Relaxed structures from a DFT study of CCHCHCC(CHC)CHO adsorbed on Ru(10-15)

They can include metastable forms and reference structures, such as a clean host or a free molecule. Learned potentials proposed many of the starting structures, and made any amorphous part.

A slab (C8H4ORu80), relaxed in rev-vdW-DF2 with the first 40 atoms held:
93
Lattice="12.5651 0 0 -1.1695 10.7792 0 0 0 22.5" pbc="T T F"
Ru 6.883 0.747 6
Ru 6.591 3.442 6
Ru 6.299 6.136 6
Ru 6.006 8.831 6
Ru 0.308 0.034 6.134
Ru 0.016 2.728 6.134
Ru -0.276 5.423 6.134
Ru -0.569 8.118 6.134
Ru 4.544 1.856 6.804
Ru 4.252 4.551 6.804
Ru 3.96 7.246 6.804
Ru 3.667 9.941 6.804
Ru 10.535 1.143 6.937
Ru 10.242 3.838 6.937
Ru 9.95 6.533 6.937
Ru 9.657 9.227 6.937
Ru 2.498 0.271 7.607
Ru 2.205 2.966 7.607
Ru 1.913 5.661 7.607
Ru 1.621 8.355 7.607
Ru 8.196 2.252 7.741
Ru 7.903 4.947 7.741
Ru 7.611 7.642 7.741
Ru 7.318 10.337 7.741
Ru 0.159 1.381 8.411
Ru -0.134 4.075 8.411
Ru -0.426 6.77 8.411
Ru -0.718 9.465 8.411
Ru 6.149 0.667 8.544
Ru 5.857 3.362 8.544
Ru 5.564 6.057 8.544
Ru 5.272 8.752 8.544
Ru 10.385 2.49 9.214
Ru 10.092 5.185 9.214
Ru 9.8 7.88 9.214
Ru 9.508 10.574 9.214
Ru 3.81 1.777 9.348
Ru 3.518 4.471 9.348
Ru 3.225 7.166 9.348
Ru 2.933 9.861 9.348
Ru 8.32 0.91 10.01
Ru 8.046 3.597 10.009
Ru 7.747 6.287 9.993
Ru 7.445 8.993 10.002
Ru 1.773 0.192 10.126
Ru 1.477 2.887 10.125
Ru 1.186 5.588 10.116
Ru 0.893 8.271 10.123
Ru 6.005 2.006 10.815
Ru 5.718 4.702 10.799
Ru 5.408 7.383 10.787
Ru 5.126 10.1 10.796
Ru 11.991 1.305 10.926
Ru 11.692 3.99 10.946
Ru 11.409 6.703 10.917
Ru 11.112 9.396 10.954
Ru 3.934 0.435 11.632
Ru 3.041 8.504 11.64
Ru 9.661 2.418 11.727
Ru 3.629 3.098 11.661
Ru 3.334 5.83 11.662
Ru 9.065 7.788 11.684
Ru 8.789 10.476 11.706
Ru 9.304 5.116 11.819
Ru 1.557 1.528 12.35
Ru 1.361 4.252 12.316
Ru 0.97 6.922 12.349
Ru 0.754 9.621 12.332
Ru 7.232 3.522 12.483
Ru 6.953 6.174 12.474
Ru 6.712 8.857 12.494
Ru 7.583 0.825 12.739
Ru 11.885 2.679 13.103
Ru 11.539 5.346 13.086
Ru 11.315 8.062 13.133
Ru 10.974 10.752 13.134
Ru 5.274 1.982 13.244
Ru 5.006 4.623 13.221
Ru 4.711 7.293 13.227
Ru 4.351 9.968 13.244
C 10.435 1.205 13.338
C 9.733 6.625 13.341
C 7.96 9.343 14.019
C 9.287 1.125 14.218
C 9.675 7.445 14.534
C 7.425 10.655 14.456
C 8.985 8.704 14.746
H 9.058 1.977 14.871
C 7.25 0.106 14.966
O 5.155 9.953 15.093
H 10.131 7.043 15.451
H 7.103 1.029 15.552
H 9.235 9.17 15.711

A slab (C8H4ORu80), relaxed in rev-vdW-DF2 with the first 40 atoms held:
93
Lattice="12.5651 0 0 -1.1695 10.7792 0 0 0 22.5" pbc="T T F"
Ru 6.883 0.747 6
Ru 6.591 3.442 6
Ru 6.299 6.136 6
Ru 6.006 8.831 6
Ru 0.308 0.034 6.134
Ru 0.016 2.728 6.134
Ru -0.276 5.423 6.134
Ru -0.569 8.118 6.134
Ru 4.544 1.856 6.804
Ru 4.252 4.551 6.804
Ru 3.96 7.246 6.804
Ru 3.667 9.941 6.804
Ru 10.535 1.143 6.937
Ru 10.242 3.838 6.937
Ru 9.95 6.533 6.937
Ru 9.657 9.227 6.937
Ru 2.498 0.271 7.607
Ru 2.205 2.966 7.607
Ru 1.913 5.661 7.607
Ru 1.621 8.355 7.607
Ru 8.196 2.252 7.741
Ru 7.903 4.947 7.741
Ru 7.611 7.642 7.741
Ru 7.318 10.337 7.741
Ru 0.159 1.381 8.411
Ru -0.134 4.075 8.411
Ru -0.426 6.77 8.411
Ru -0.718 9.465 8.411
Ru 6.149 0.667 8.544
Ru 5.857 3.362 8.544
Ru 5.564 6.057 8.544
Ru 5.272 8.752 8.544
Ru 10.385 2.49 9.214
Ru 10.092 5.185 9.214
Ru 9.8 7.88 9.214
Ru 9.508 10.574 9.214
Ru 3.81 1.777 9.348
Ru 3.518 4.471 9.348
Ru 3.225 7.166 9.348
Ru 2.933 9.861 9.348
Ru 8.342 0.909 10.004
Ru 8.037 3.602 10.01
Ru 7.756 6.296 10.015
Ru 7.477 8.997 10.014
Ru 1.774 0.187 10.126
Ru 1.48 2.89 10.137
Ru 1.184 5.583 10.128
Ru 0.889 8.274 10.119
Ru 6.004 2.017 10.796
Ru 5.693 4.716 10.808
Ru 5.427 7.406 10.786
Ru 5.128 10.1 10.797
Ru 11.948 1.253 10.897
Ru 11.684 4.005 10.901
Ru 11.391 6.685 10.935
Ru 11.08 9.378 10.932
Ru 3.929 0.418 11.641
Ru 3.646 3.131 11.608
Ru 3.341 5.809 11.639
Ru 3.037 8.517 11.636
Ru 9.046 7.803 11.728
Ru 8.754 10.495 11.741
Ru 9.557 2.41 11.819
Ru 9.329 5.1 11.755
Ru 1.016 6.968 12.322
Ru 0.706 9.581 12.322
Ru 1.615 1.556 12.351
Ru 1.331 4.236 12.393
Ru 7.525 0.812 12.484
Ru 7.211 3.53 12.498
Ru 6.93 6.21 12.484
Ru 6.671 8.9 12.474
Ru 11.737 2.654 13.114
Ru 11.317 8.062 13.087
Ru 5.309 1.908 13.224
Ru 11.564 5.389 13.153
Ru 4.72 7.36 13.215
Ru 4.432 10.017 13.226
Ru 10.996 10.681 13.165
Ru 4.984 4.65 13.308
C 10.041 3.855 13.425
C 0.498 1.412 14.086
C 1.62 2.138 14.579
C -0.093 3.876 14.555
C 1.355 3.595 14.658
C 2.356 4.594 14.712
C 10.18 4.61 14.663
O 3.637 4.317 14.789
H 2.042 5.644 14.846
H 2.474 1.697 15.102
H 9.372 5.217 15.08
C 11.496 4.62 15.269
H 11.71 5.221 16.158

A slab (C8H4ORu80), relaxed in rev-vdW-DF2 with the first 40 atoms held:
93
Lattice="12.5651 0 0 -1.1695 10.7792 0 0 0 22.5" pbc="T T F"
Ru 6.883 0.747 6
Ru 6.591 3.442 6
Ru 6.299 6.136 6
Ru 6.006 8.831 6
Ru 0.308 0.034 6.134
Ru 0.016 2.728 6.134
Ru -0.276 5.423 6.134
Ru -0.569 8.118 6.134
Ru 4.544 1.856 6.804
Ru 4.252 4.551 6.804
Ru 3.96 7.246 6.804
Ru 3.667 9.941 6.804
Ru 10.535 1.143 6.937
Ru 10.242 3.838 6.937
Ru 9.95 6.533 6.937
Ru 9.657 9.227 6.937
Ru 2.498 0.271 7.607
Ru 2.205 2.966 7.607
Ru 1.913 5.661 7.607
Ru 1.621 8.355 7.607
Ru 8.196 2.252 7.741
Ru 7.903 4.947 7.741
Ru 7.611 7.642 7.741
Ru 7.318 10.337 7.741
Ru 0.159 1.381 8.411
Ru -0.134 4.075 8.411
Ru -0.426 6.77 8.411
Ru -0.718 9.465 8.411
Ru 6.149 0.667 8.544
Ru 5.857 3.362 8.544
Ru 5.564 6.057 8.544
Ru 5.272 8.752 8.544
Ru 10.385 2.49 9.214
Ru 10.092 5.185 9.214
Ru 9.8 7.88 9.214
Ru 9.508 10.574 9.214
Ru 3.81 1.777 9.348
Ru 3.518 4.471 9.348
Ru 3.225 7.166 9.348
Ru 2.933 9.861 9.348
Ru 8.338 0.893 10.004
Ru 8.052 3.595 10.009
Ru 7.744 6.286 10.025
Ru 7.464 8.974 10.015
Ru 1.767 0.2 10.12
Ru 1.464 2.881 10.121
Ru 1.18 5.575 10.131
Ru 0.886 8.278 10.116
Ru 5.998 2.004 10.803
Ru 5.693 4.713 10.801
Ru 5.413 7.396 10.819
Ru 5.129 10.098 10.795
Ru 11.98 1.307 10.947
Ru 11.406 6.711 10.944
Ru 11.105 9.392 10.919
Ru 11.683 4.006 10.964
Ru 3.906 0.418 11.646
Ru 3.619 3.126 11.637
Ru 3.324 5.82 11.62
Ru 3.031 8.518 11.649
Ru 9.63 2.375 11.694
Ru 9.35 5.087 11.736
Ru 9.051 7.803 11.805
Ru 8.727 10.471 11.811
Ru 1.611 1.556 12.333
Ru 1.352 4.212 12.33
Ru 1.026 6.909 12.339
Ru 0.706 9.656 12.34
Ru 7.526 0.807 12.476
Ru 7.319 3.439 12.502
Ru 6.605 8.921 12.497
Ru 7.016 6.278 12.634
Ru 11.385 8.082 13.093
Ru 10.973 10.764 13.098
Ru 5.254 1.887 13.228
Ru 11.773 2.689 13.163
Ru 11.652 5.424 13.155
Ru 4.641 7.369 13.237
Ru 4.401 10.028 13.226
Ru 4.968 4.619 13.252
C 9.545 9.277 13.4
C 9.714 5.652 13.802
C 8.941 6.909 13.859
C 6.785 4.786 14.009
C 9.263 4.371 14.313
C 9.627 8.183 14.329
H 7.919 6.821 14.373
C 7.87 4.046 14.581
C 10.333 3.429 14.678
O 11.594 3.946 14.813
H 7.667 3.277 15.336
H 10.078 2.605 15.359
H 9.871 8.305 15.397

A slab (C8H4ORu80), relaxed in rev-vdW-DF2 with the first 40 atoms held:
93
Lattice="12.5651 0 0 -1.1695 10.7792 0 0 0 22.5" pbc="T T F"
Ru 6.883 0.747 6
Ru 6.591 3.442 6
Ru 6.299 6.136 6
Ru 6.006 8.831 6
Ru 0.308 0.034 6.134
Ru 0.016 2.728 6.134
Ru -0.276 5.423 6.134
Ru -0.569 8.118 6.134
Ru 4.544 1.856 6.804
Ru 4.252 4.551 6.804
Ru 3.96 7.246 6.804
Ru 3.667 9.941 6.804
Ru 10.535 1.143 6.937
Ru 10.242 3.838 6.937
Ru 9.95 6.533 6.937
Ru 9.657 9.227 6.937
Ru 2.498 0.271 7.607
Ru 2.205 2.966 7.607
Ru 1.913 5.661 7.607
Ru 1.621 8.355 7.607
Ru 8.196 2.252 7.741
Ru 7.903 4.947 7.741
Ru 7.611 7.642 7.741
Ru 7.318 10.337 7.741
Ru 0.159 1.381 8.411
Ru -0.134 4.075 8.411
Ru -0.426 6.77 8.411
Ru -0.718 9.465 8.411
Ru 6.149 0.667 8.544
Ru 5.857 3.362 8.544
Ru 5.564 6.057 8.544
Ru 5.272 8.752 8.544
Ru 10.385 2.49 9.214
Ru 10.092 5.185 9.214
Ru 9.8 7.88 9.214
Ru 9.508 10.574 9.214
Ru 3.81 1.777 9.348
Ru 3.518 4.471 9.348
Ru 3.225 7.166 9.348
Ru 2.933 9.861 9.348
Ru 8.31 0.907 9.994
Ru 8.039 3.593 10.005
Ru 7.744 6.296 9.999
Ru 7.447 8.985 9.99
Ru 1.765 0.193 10.124
Ru 1.477 2.886 10.134
Ru 1.186 5.586 10.124
Ru 0.889 8.281 10.12
Ru 5.997 2.013 10.806
Ru 5.692 4.715 10.799
Ru 5.426 7.41 10.805
Ru 5.129 10.103 10.819
Ru 11.694 3.99 10.93
Ru 11.988 1.288 10.953
Ru 11.391 6.684 10.954
Ru 11.112 9.388 10.954
Ru 3.628 3.12 11.643
Ru 3.049 8.513 11.646
Ru 3.924 0.431 11.652
Ru 9.342 5.113 11.723
Ru 3.339 5.801 11.666
Ru 8.752 10.524 11.675
Ru 9.68 2.409 11.752
Ru 9.073 7.753 11.756
Ru 1.59 1.542 12.349
Ru 1.261 4.221 12.347
Ru 1.021 6.953 12.333
Ru 0.708 9.615 12.345
Ru 7.28 3.564 12.497
Ru 6.934 6.199 12.476
Ru 6.659 8.895 12.587
Ru 7.549 0.813 12.672
Ru 11.866 2.686 13.124
Ru 11.51 5.317 13.117
Ru 11.377 8.013 13.113
Ru 4.986 4.662 13.235
Ru 4.724 7.321 13.228
C 8.62 9.104 13.166
Ru 4.402 9.966 13.244
Ru 10.99 10.747 13.155
Ru 5.253 1.95 13.273
C 9.938 3.896 13.341
C 9.45 1.172 13.593
C 8.767 3.543 14.171
C 8.51 2.112 14.264
C 9.324 9.715 14.277
C 10.386 0.378 14.426
C 7.364 1.423 14.848
H 8.41 4.199 14.976
O 6.2 2.046 15.065
H 9.628 9.126 15.155
H 7.564 0.516 15.441
H 10.63 0.794 15.414

A slab (C8H4ORu80), relaxed in rev-vdW-DF2 with the first 40 atoms held:
93
Lattice="12.5651 0 0 -1.1695 10.7792 0 0 0 22.5" pbc="T T F"
Ru 6.883 0.747 6
Ru 6.591 3.442 6
Ru 6.299 6.136 6
Ru 6.006 8.831 6
Ru 0.308 0.034 6.134
Ru 0.016 2.728 6.134
Ru -0.276 5.423 6.134
Ru -0.569 8.118 6.134
Ru 4.544 1.856 6.804
Ru 4.252 4.551 6.804
Ru 3.96 7.246 6.804
Ru 3.667 9.941 6.804
Ru 10.535 1.143 6.937
Ru 10.242 3.838 6.937
Ru 9.95 6.533 6.937
Ru 9.657 9.227 6.937
Ru 2.498 0.271 7.607
Ru 2.205 2.966 7.607
Ru 1.913 5.661 7.607
Ru 1.621 8.355 7.607
Ru 8.196 2.252 7.741
Ru 7.903 4.947 7.741
Ru 7.611 7.642 7.741
Ru 7.318 10.337 7.741
Ru 0.159 1.381 8.411
Ru -0.134 4.075 8.411
Ru -0.426 6.77 8.411
Ru -0.718 9.465 8.411
Ru 6.149 0.667 8.544
Ru 5.857 3.362 8.544
Ru 5.564 6.057 8.544
Ru 5.272 8.752 8.544
Ru 10.385 2.49 9.214
Ru 10.092 5.185 9.214
Ru 9.8 7.88 9.214
Ru 9.508 10.574 9.214
Ru 3.81 1.777 9.348
Ru 3.518 4.471 9.348
Ru 3.225 7.166 9.348
Ru 2.933 9.861 9.348
Ru 8.32 0.913 10.005
Ru 8.044 3.586 10.021
Ru 7.74 6.303 10.001
Ru 7.477 8.988 10.014
Ru 1.761 0.189 10.117
Ru 1.477 2.887 10.118
Ru 1.185 5.584 10.121
Ru 0.892 8.279 10.117
Ru 5.967 2.035 10.785
Ru 5.718 4.718 10.811
Ru 5.418 7.409 10.814
Ru 5.107 10.089 10.786
Ru 11.701 3.978 10.939
Ru 11.403 6.668 10.936
Ru 11.989 1.295 10.957
Ru 11.095 9.377 10.953
Ru 3.907 0.421 11.639
Ru 3.626 3.151 11.645
Ru 3.036 8.514 11.644
Ru 9.356 5.138 11.707
Ru 3.342 5.808 11.662
Ru 9.056 7.769 11.729
Ru 8.773 10.477 11.739
Ru 9.679 2.401 11.831
Ru 1.642 1.555 12.325
Ru 1.278 4.205 12.339
Ru 1.03 6.955 12.322
Ru 0.699 9.609 12.333
Ru 7.521 0.883 12.545
Ru 6.944 6.236 12.483
Ru 6.762 8.88 12.513
Ru 7.258 3.542 12.615
Ru 11.542 5.332 13.104
Ru 11.33 7.992 13.086
Ru 11.102 10.726 13.143
Ru 5.207 1.981 13.224
Ru 11.903 2.664 13.159
Ru 5.001 4.658 13.246
Ru 4.687 7.293 13.238
C 9.958 3.955 13.304
Ru 4.401 10.002 13.251
C 9.168 1.384 13.629
C 6.225 10.211 14.009
C 9.715 0.138 14.218
C 8.85 3.74 14.243
C 8.469 2.383 14.439
C 7.526 9.907 14.502
C 11.012 0.133 14.849
O 11.817 1.221 14.834
H 8.573 4.505 14.976
H 7.9 2.078 15.326
H 7.717 9.13 15.251
H 10.052 10.181 15.643
